Relaxed point defects in SrLaNi8B2 (P6/mmm)

Each is one defect in a periodic cell, named by the atoms that it adds and removes. Nearby atoms may have rearranged, and its site needn't be the most stable one. Unless it was free, the lattice is the bulk crystal's, which may come from another functional.

One interstitial Ne atom (B12La6NeNi48Sr6), relaxed in r2SCAN with the lattice free:
73
Lattice="-0.0003 -8.8184 0.0011 7.6371 -4.4089 -0.0011 -0.0029 -0.0017 13.8426" pbc="T T T"
B 5.104 -11.744 0.002
B 2.57 -10.281 0.002
Sr 5.111 -8.807 0.013
B 2.57 -7.334 0.001
B 0.018 -5.861 0.002
B 5.105 -5.871 0.001
Sr 2.565 -4.398 0.013
B 0.018 -2.935 0.002
Ni 3.838 -11.013 1.423
Ni 6.357 -10.967 1.382
Ni 2.622 -8.807 1.382
Ni 1.321 -6.553 1.382
Ni 3.839 -6.602 1.423
Ni 6.36 -6.643 1.383
Ni 0.018 -4.397 1.423
Ni 5.064 -4.398 1.383
Ni 1.318 -2.239 1.382
Ne 0.048 -8.79 1.719
Ni 5.131 -11.759 3.473
Ni 2.537 -10.262 3.474
La 5.108 -8.809 3.453
Ni 2.535 -7.355 3.473
Ni 0.018 -5.899 3.474
Ni 5.128 -5.857 3.473
La 2.562 -4.399 3.453
Ni 0.018 -2.904 3.473
La -0.001 -0.001 4.016
Ni 3.832 -11.014 5.519
Ni 3.832 -6.606 5.518
Ni 0.015 -4.402 5.519
Ni 6.374 -11.007 5.555
Ni 2.567 -8.81 5.554
Ni 1.29 -6.6 5.554
Ni 6.373 -6.615 5.555
Ni 5.095 -4.401 5.555
Ni 1.291 -2.204 5.555
B 5.097 -11.744 6.946
B 2.568 -10.284 6.946
Sr 5.105 -8.81 6.932
B 2.568 -7.336 6.946
B 0.014 -5.861 6.946
B 5.096 -5.876 6.946
Sr 2.559 -4.401 6.932
B 0.015 -2.941 6.946
Sr 0.015 -8.81 7.068
Ni 6.371 -11.001 8.346
Ni 2.576 -8.81 8.347
Ni 1.295 -6.592 8.347
Ni 6.371 -6.619 8.345
Ni 5.09 -4.401 8.345
Ni 1.295 -2.21 8.346
Ni 3.833 -11.014 8.357
Ni 3.832 -6.606 8.356
Ni 0.014 -4.401 8.357
La 0.016 -8.809 10.274
Ni 5.125 -11.76 10.39
Ni 2.541 -10.269 10.391
La 5.106 -8.81 10.393
Ni 2.542 -7.351 10.391
Ni 0.015 -5.892 10.391
Ni 5.125 -5.859 10.389
La 2.56 -4.401 10.393
Ni 0.015 -2.909 10.39
Ni 3.834 -11.014 12.429
Ni 6.351 -10.965 12.43
Ni 2.616 -8.809 12.432
Ni 6.351 -6.654 12.428
Ni 1.316 -6.557 12.432
Ni 3.834 -6.605 12.428
Ni 0.015 -4.4 12.429
Ni 5.05 -4.4 12.428
Ni 1.316 -2.244 12.43
Sr 0.01 -8.812 13.357
